Relaxed structures: Pm-3m YB6(111) on R-3 CaPdF6(01-12)

2 cells of YB6(111) on 2 of CaPdF6(01-12), with [10-1] along [01-1-1]; the film is strained by +1.1% and −1.3% in the plane and +0.2% along its normal. The learned potential PET-MAD placed the film on the substrate, for up to three pairs of terminations. DFT then relaxed up to 6 Å on each side of the interface, with the rest of the substrate held and the rest of the film rigid, and the same atoms of each slab alone.

The interface (60 B, 10 Ca, 60 F, 10 Pd and 10 Y atoms), relaxed in r2SCAN+rVV10:
150
Lattice="0 5.7043 0 -10.1161 0 0 0 0 44.8" pbc="T T F"
F -6.681 5.679 7.21
F -1.623 5.679 7.21
F -9.078 0.579 8.227
F -4.02 0.579 8.227
F -8.258 3.657 8.202
F -3.2 3.657 8.202
Pd -7.537 5.327 8.843
Pd -2.479 5.327 8.843
Ca -10.022 2.443 8.97
Ca -4.964 2.443 8.97
F -6.835 1.287 9.486
F -1.777 1.287 9.486
F -6.002 4.363 9.454
F -0.944 4.363 9.454
F -8.384 4.961 10.558
F -3.326 4.961 10.558
F -9.229 2.137 11
F -4.171 2.137 11
F -5.749 0.155 12.045
F -0.691 0.155 12.045
F -6.587 2.762 11.996
F -1.529 2.762 11.996
Pd -5.058 1.829 12.668
Pd 0 1.829 12.668
Ca -7.587 4.681 12.668
Ca -2.529 4.681 12.668
F -8.572 0.909 13.328
F -3.514 0.909 13.328
F -9.428 3.507 13.28
F -4.369 3.507 13.28
F -5.913 1.52 14.352
F -0.855 1.52 14.352
F -6.732 4.38 14.746
F -1.674 4.38 14.746
F -8.276 2.394 15.818
F -3.218 2.394 15.818
F -9.131 4.991 15.771
F -4.073 4.991 15.771
Ca -5.058 1.219 16.431
Ca 0 1.219 16.431
Pd -7.587 4.071 16.431
Pd -2.529 4.071 16.431
F -6.899 0.045 17.043
F -1.84 0.045 17.043
F -6.043 3.152 17.091
F -0.985 3.152 17.091
F -8.442 3.762 18.115
F -3.384 3.762 18.115
F -9.261 0.919 18.509
F -4.203 0.919 18.509
F -6.602 1.529 19.534
F -1.544 1.529 19.534
F -5.747 4.636 19.581
F -0.689 4.636 19.581
Ca -7.55 3.416 20.082
Ca -2.511 3.47 20.143
Pd -10.088 0.627 20.23
Pd -5.049 0.611 20.202
F -4.367 2.31 20.772
F -9.401 2.391 20.927
F -3.518 5.371 20.904
F -8.575 5.266 20.977
F -5.907 0.351 21.93
F -0.721 0.252 21.956
F -1.512 3.296 22.218
F -7.425 3.323 22.344
Ca -9.574 4.098 22.847
F -4.078 3.264 23.116
Ca -5.874 4.387 23.406
Pd -2.466 2.339 23.648
F -8.08 5.457 24.026
F -0.824 1.536 24.449
Pd -7.209 1.42 24.659
F -0.785 4.579 24.654
F -8.725 2.758 24.785
F -5.665 0.283 24.862
F -3.397 1.255 25.031
F -6.329 3.103 25.348
F -3.465 4.112 25.849
Y -1.753 0.222 25.902
Y -7.986 3.153 26.889
F -0.079 3.344 26.927
B -2.858 3.506 26.934
B -8.007 0.311 27.529
B -1.346 3.809 27.644
B -6.597 5.195 27.627
B -6.594 1.089 27.689
B -2.299 2.371 27.892
B -9.592 0.447 28.159
B -5.614 4 28.243
B -5.679 2.272 28.344
B -4.043 3.051 28.34
B -1.131 1.217 28.455
B -0.885 5.154 28.495
B -9.923 1.349 29.65
B -4.636 4.048 29.734
B -9.768 5.326 29.723
B -4.652 2.304 29.754
B -6.147 3.213 29.75
B -1.198 0.332 29.931
Y -6.659 0.302 30.198
Y -1.792 3.291 30.193
B -9.123 2.433 30.624
B -7.55 3.231 30.674
B -9.025 4.175 30.674
B -4.006 5.181 30.748
B -4.015 1.197 30.766
B -2.52 0.343 30.853
B -8.09 2.344 32.089
B -9.593 3.251 32.108
B -8.064 4.086 32.126
B -4.553 0.348 32.183
B -3.058 1.216 32.211
B -3.069 5.19 32.216
Y -0.158 0.367 32.655
Y -5.216 3.219 32.655
B -5.884 0.366 33.106
B -7.391 1.228 33.115
B -2.331 2.35 33.114
B -0.826 3.218 33.106
B -2.333 4.08 33.115
B -7.389 5.202 33.114
B -7.897 0.361 34.521
B -6.376 1.239 34.521
B -1.313 2.34 34.52
B -2.839 3.213 34.521
B -1.318 4.091 34.521
B -6.371 5.192 34.52
Y -3.605 0.371 34.956
Y -8.663 3.223 34.956
B -9.234 0.359 35.449
B -4.176 3.212 35.449
B -0.61 1.221 35.466
B -5.673 2.356 35.468
B -5.668 4.073 35.466
B -0.615 5.208 35.468
B -1.076 0.366 36.923
B -9.718 1.216 36.913
B -4.663 2.355 36.913
B -6.134 3.219 36.923
B -4.66 4.068 36.913
B -9.721 5.207 36.913
Y -6.934 0.362 37.055
Y -1.876 3.214 37.055
B -2.507 0.365 37.644
B -3.896 1.16 37.644
B -8.944 2.412 37.641
B -7.565 3.217 37.644
B -8.954 4.012 37.644
B -3.886 5.264 37.641

The strained slab of Pm-3m YB6(111) alone (60 B and 10 Y atoms), relaxed in r2SCAN+rVV10:
70
Lattice="0 5.7043 0 -10.1161 0 0 0 0 23.04" pbc="T T F"
B -7.956 0.33 6.404
B -6.57 1.137 6.431
B -1.514 2.373 6.43
B -2.898 3.183 6.403
B -1.512 3.99 6.43
B -6.572 5.224 6.431
Y -3.473 0.328 7.019
Y -8.53 3.182 7.019
B -9.37 0.33 7.185
B -0.743 1.197 7.218
B -5.8 2.313 7.218
B -4.311 3.182 7.185
B -5.801 4.049 7.218
B -0.742 5.166 7.218
B -9.821 1.197 8.644
B -4.761 2.315 8.643
B -4.762 4.049 8.644
B -9.819 5.167 8.643
B -1.215 0.329 8.675
B -6.274 3.181 8.675
Y -6.91 0.332 9.149
Y -1.861 3.183 9.148
B -2.545 0.329 9.626
B -4.064 1.204 9.616
B -9.123 2.308 9.617
B -7.603 3.181 9.626
B -9.122 4.056 9.616
B -4.065 5.161 9.617
B -4.566 0.332 11.039
B -3.055 1.198 11.035
B -8.115 2.314 11.037
B -9.624 3.184 11.039
B -8.114 4.05 11.035
B -3.057 5.166 11.037
Y -0.178 0.334 11.527
Y -5.236 3.186 11.527
B -5.904 0.332 11.977
B -7.411 1.195 11.987
B -2.35 2.317 11.985
B -0.846 3.184 11.977
B -2.353 4.047 11.987
B -7.409 5.169 11.985
B -7.917 0.328 13.393
B -6.396 1.205 13.393
B -1.333 2.306 13.392
B -2.859 3.18 13.393
B -1.338 4.057 13.393
B -6.391 5.158 13.392
Y -3.625 0.337 13.828
Y -8.683 3.19 13.828
B -9.254 0.326 14.32
B -0.63 1.187 14.338
B -5.693 2.323 14.339
B -4.196 3.178 14.32
B -5.688 4.04 14.338
B -0.634 5.175 14.339
B -1.096 0.333 15.794
B -9.738 1.183 15.785
B -4.683 2.322 15.784
B -6.154 3.185 15.794
B -4.68 4.035 15.785
B -9.741 5.174 15.784
Y -6.954 0.329 15.927
Y -1.896 3.181 15.927
B -2.527 0.332 16.515
B -3.916 1.127 16.515
B -8.964 2.378 16.512
B -7.585 3.184 16.515
B -8.974 3.979 16.515
B -3.906 5.23 16.512
